Relaxed point defects in La3YO6 (R-3)

Each is one defect in a periodic cell, named by the atoms that it adds and removes. Nearby atoms may have rearranged, and its site needn't be the most stable one. Unless it was free, the lattice is the bulk crystal's, which may come from another functional.

Y in place of one O atom (La18O35Y7, charge +4, atomic moments summing to 0.4 μB), relaxed in r2SCAN:
60
Lattice="5.0726 -8.7861 0 -5.0726 -8.7861 0 0 0 -11.7856" pbc="T T T"
Y 0.014 -0.064 -11.74
O -1.162 -13.34 -11.12
O 1.791 -12.278 -11.035
O -0.799 -9.869 -10.898
O -4.094 -7.155 -10.605
La 0.97 -8.223 -10.353
La 1.577 -3.849 -10.364
O 3.374 -8.576 -10.325
O 0.695 -1.572 -10.345
La -2.254 -5.532 -9.811
Y -0.012 -11.68 -9.741
O 1.769 -6.087 -9.388
La 3.569 -10.759 -9.266
La -2.533 -9.193 -9.296
La -1.031 -15.315 -9.205
O -0.979 -7.329 -9.191
O -0.512 -4.185 -9.225
O 0.76 -13.641 -8.722
O -2.011 -11.491 -8.72
O 1.294 -10.177 -8.747
Y 0.218 -5.902 -7.785
O -0.776 -15.751 -6.972
O 3.846 -10.425 -7.027
O -3.05 -9.125 -7.031
O -1.736 -5.641 -6.651
La 0.953 -14.059 -6.378
La -2.49 -11.439 -6.353
La 1.576 -9.768 -6.377
O 0.734 -7.536 -6.399
O 1.149 -4.55 -6.331
Y 0.008 -0.062 -5.93
La -1.499 -7.914 -5.531
O -0.618 -10.151 -5.387
La -0.957 -3.598 -5.447
O 1.752 -12.021 -5.287
La 2.552 -6.271 -5.339
O -1.054 -13.177 -5.216
O -3.796 -7.221 -4.895
O 0.75 -1.915 -4.845
O 3.101 -8.594 -4.733
Y 0.012 -11.708 -3.919
O -1.278 -7.456 -3.141
O 1.871 -6.191 -3.052
O -0.847 -3.982 -3.087
La -3.453 -6.874 -2.713
O -1.848 -11.406 -2.584
La 0.854 -2.22 -2.579
La 2.381 -8.51 -2.498
O 1.026 -10.369 -2.417
O 0.534 -13.4 -2.194
Y -0.146 -5.878 -1.93
La -1.921 -13.552 -1.758
La 2.619 -11.977 -1.518
O 3.938 -10.025 -1.466
O -3.441 -8.931 -1.542
La -1.045 -9.397 -1.424
O 0.654 -7.743 -0.859
O 1.084 -4.186 -0.9
O -2.151 -5.62 -0.798
Y 0.737 -14.099 -0.091

Y in place of one O atom (La18O35Y7, charge -2, atomic moments summing to 2.7 μB), loosely relaxed in r2SCAN:
60
Lattice="5.0726 -8.7861 0 -5.0726 -8.7861 0 0 0 -11.7856" pbc="T T T"
Y -0.01 -0.024 -11.677
O -1.205 -13.064 -10.971
O 2.016 -11.907 -10.944
O -0.72 -9.791 -10.95
La 0.941 -8.158 -10.481
O -3.902 -7.354 -10.411
La -2.444 -5.481 -10.409
La 1.577 -3.786 -10.305
O 0.681 -1.606 -10.218
O 3.387 -8.532 -10.048
Y 0.055 -11.559 -9.784
La -0.798 -14.992 -9.63
O -1.04 -7.218 -9.443
O 1.812 -6.182 -9.355
O -0.61 -4.254 -9.407
La 3.539 -10.862 -9.274
La -2.604 -9.022 -9.195
O 0.852 -13.463 -8.761
O -1.949 -11.336 -8.731
O 1.3 -10.004 -8.597
Y 0.015 -5.869 -7.946
Y 2.814 -8.02 -7.796
O 3.814 -10.192 -7.027
O -2.953 -9.091 -6.87
O 0.764 -7.549 -6.671
O -1.768 -5.682 -6.603
O 1.009 -4.394 -6.616
La 0.933 -14.123 -6.441
La -2.456 -11.391 -6.416
La 1.529 -9.931 -6.031
Y -4.991 -8.924 -5.584
La -1.46 -7.796 -5.372
O -1.136 -13.134 -5.322
O 1.684 -12.204 -5.29
La -0.938 -3.676 -5.307
O -0.697 -10.129 -5.228
La 2.24 -5.993 -5.227
O 3.013 -8.214 -5.102
O -3.769 -7.106 -4.826
O 0.902 -2.12 -4.823
Y -0.081 -11.844 -3.863
O -1.368 -7.559 -3.005
O -0.78 -3.947 -2.984
O 2.095 -6.171 -2.919
O 1.078 -10.352 -2.583
La 2.73 -8.518 -2.578
La -3.629 -6.886 -2.458
La 0.876 -2.252 -2.462
O 0.585 -13.402 -2.408
O -1.792 -11.504 -2.449
Y -0.026 -5.896 -2.066
La 2.485 -12.057 -1.505
La -0.973 -9.412 -1.504
La -1.615 -13.724 -1.419
O -3.35 -9.069 -1.279
O -0.729 -15.961 -1.232
O 3.926 -10.179 -1.217
O 0.777 -7.776 -0.942
O -2.011 -5.593 -0.898
O 1.183 -4.29 -0.786

Y in place of one O atom (La18O35Y7, charge -4, atomic moments summing to 1.7 μB), loosely relaxed in r2SCAN:
60
Lattice="5.0726 -8.7861 0 -5.0726 -8.7861 0 0 0 -11.7856" pbc="T T T"
Y 5.044 -8.816 -11.729
O -1.214 -13.065 -10.891
O 2.012 -11.89 -10.934
O -0.72 -9.788 -10.949
La 0.943 -8.154 -10.479
O -3.912 -7.348 -10.502
La -2.454 -5.471 -10.438
La 1.569 -3.781 -10.284
O 0.655 -1.598 -10.268
O 3.412 -8.511 -10.112
Y 0.057 -11.544 -9.656
La -0.809 -15.046 -9.628
O -1.07 -7.205 -9.455
O 1.784 -6.169 -9.376
O -0.633 -4.241 -9.412
La 3.535 -10.836 -9.293
La -2.647 -8.994 -9.198
O 0.89 -13.558 -8.856
O -2.042 -11.29 -8.794
O 1.361 -9.842 -8.726
Y -0.01 -5.858 -7.959
Y 2.8 -8.111 -7.699
O 3.792 -10.231 -7.026
O -2.864 -9.118 -6.868
O 0.739 -7.567 -6.725
O 1.032 -4.379 -6.679
O -1.781 -5.632 -6.633
La 0.938 -14.03 -6.482
La -2.335 -11.426 -6.449
La 1.456 -9.963 -5.834
Y -4.904 -8.938 -5.644
O 3.158 -8.117 -5.315
La -1.398 -7.783 -5.335
La -0.919 -3.632 -5.313
O -1.155 -13.218 -5.217
La 2.152 -6.018 -5.219
O 1.734 -12.275 -5.054
O -0.78 -10.15 -5.035
O -3.748 -7.114 -4.847
O 0.97 -2.136 -4.834
Y -0.114 -11.915 -3.789
O -1.424 -7.52 -2.967
O -0.751 -3.925 -3.004
O 2.108 -6.118 -2.899
La 2.696 -8.501 -2.67
O 1.083 -10.391 -2.559
La -3.649 -6.884 -2.487
La 0.893 -2.253 -2.489
O 0.561 -13.423 -2.296
O -1.799 -11.535 -2.348
Y -0.025 -5.898 -2.083
La 2.497 -12.044 -1.52
La -0.951 -9.405 -1.515
O -0.757 -15.988 -1.29
La -1.63 -13.753 -1.342
O 3.924 -10.186 -1.26
O -3.349 -9.076 -1.317
O 0.783 -7.778 -0.975
O -2.01 -5.574 -0.93
O 1.157 -4.306 -0.759
